Relaxed structures: Al2WO6

In Al2WO6, a fraction x of the Al atoms was replaced by In. Every composition used one cell of 9 atoms with 2 of these sites, and the atoms and the lattice relaxed.

Al2WO6 (P-31m), relaxed in LDA (VASP):
{"group": "P-31m", "cell": {"a": 4.735, "c": 4.251}, "sites": [["Al", "2c", "1/3", "2/3", 0], ["O", "6k", 0, 0.3319, 0.24], ["W", "1b", 0, 0, 0.5]]}

Al2WO6 (P-31m), relaxed in r2SCAN-L (VASP):
{"group": "P-31m", "cell": {"a": 4.767, "c": 4.283}, "sites": [["Al", "2c", "1/3", "2/3", 0], ["O", "6k", 0, 0.3324, 0.2396], ["W", "1b", 0, 0, 0.5]]}

Al2WO6 (P-31m), relaxed in HSE12+SOC (our DFT code):
{"group": "P-31m", "cell": {"a": 4.732, "c": 4.257}, "sites": [["Al", "2c", "1/3", "2/3", 0], ["O", "6k", 0, 0.3299, 0.2411], ["W", "1b", 0, 0, 0.5]]}

AlInWO6 (P312), relaxed in PBEsol (our DFT code):
{"group": "P312", "cell": {"a": 5.005, "c": 4.363}, "sites": [["Al", "1e", "2/3", "1/3", 0], ["In", "1c", "1/3", "2/3", 0], ["O", "6l", 0.333, 0.0338, 0.249], ["W", "1b", 0, 0, 0.5]]}

AlInWO6 (P312), relaxed in LDA (VASP):
{"group": "P312", "cell": {"a": 4.975, "c": 4.336}, "sites": [["Al", "1e", "2/3", "1/3", 0], ["In", "1c", "1/3", "2/3", 0], ["O", "6l", 0.3345, 0.0342, 0.2481], ["W", "1b", 0, 0, 0.5]]}

AlInWO6 (P312), relaxed in r2SCAN-L (VASP):
{"group": "P312", "cell": {"a": 5.023, "c": 4.373}, "sites": [["Al", "1e", "2/3", "1/3", 0], ["In", "1c", "1/3", "2/3", 0], ["O", "6l", 0.3346, 0.0348, 0.248], ["W", "1b", 0, 0, 0.5]]}

AlInWO6 (P312), relaxed in LAK (VASP):
{"group": "P312", "cell": {"a": 5.039, "c": 4.384}, "sites": [["Al", "1e", "2/3", "1/3", 0], ["In", "1c", "1/3", "2/3", 0], ["O", "6l", 0.3338, 0.0346, 0.2483], ["W", "1b", 0, 0, 0.5]]}

AlInWO6 (P312), relaxed in HSE12+SOC (our DFT code):
{"group": "P312", "cell": {"a": 4.976, "c": 4.347}, "sites": [["Al", "1e", "2/3", "1/3", 0], ["In", "1c", "1/3", "2/3", 0], ["O", "6l", 0.3316, 0.0329, 0.249], ["W", "1b", 0, 0, 0.5]]}

In2WO6 (P-31m), relaxed in PBEsol (our DFT code):
{"group": "P-31m", "cell": {"a": 5.261, "c": 4.441}, "sites": [["In", "2c", "1/3", "2/3", 0], ["O", "6k", 0, 0.3047, 0.259], ["W", "1b", 0, 0, 0.5]]}

In2WO6 (P-31m), relaxed in r2SCAN (our DFT code):
{"group": "P-31m", "cell": {"a": 5.258, "c": 4.446}, "sites": [["In", "2c", "1/3", "2/3", 0], ["O", "6k", 0, 0.3047, 0.2587], ["W", "1b", 0, 0, 0.5]]}

In2WO6 (P-31m), relaxed in LDA (VASP):
{"group": "P-31m", "cell": {"a": 5.23, "c": 4.409}, "sites": [["In", "2c", "1/3", "2/3", 0], ["O", "6k", 0, 0.306, 0.258], ["W", "1b", 0, 0, 0.5]]}

In2WO6 (P-31m), relaxed in LAK (VASP):
{"group": "P-31m", "cell": {"a": 5.31, "c": 4.472}, "sites": [["In", "2c", "1/3", "2/3", 0], ["O", "6k", 0, 0.3042, 0.2587], ["W", "1b", 0, 0, 0.5]]}

In2WO6 (P-31m), relaxed in HSE12+SOC (our DFT code):
{"group": "P-31m", "cell": {"a": 5.231, "c": 4.425}, "sites": [["In", "2c", "1/3", "2/3", 0], ["O", "6k", 0, 0.3037, 0.2586], ["W", "1b", 0, 0, 0.5]]}
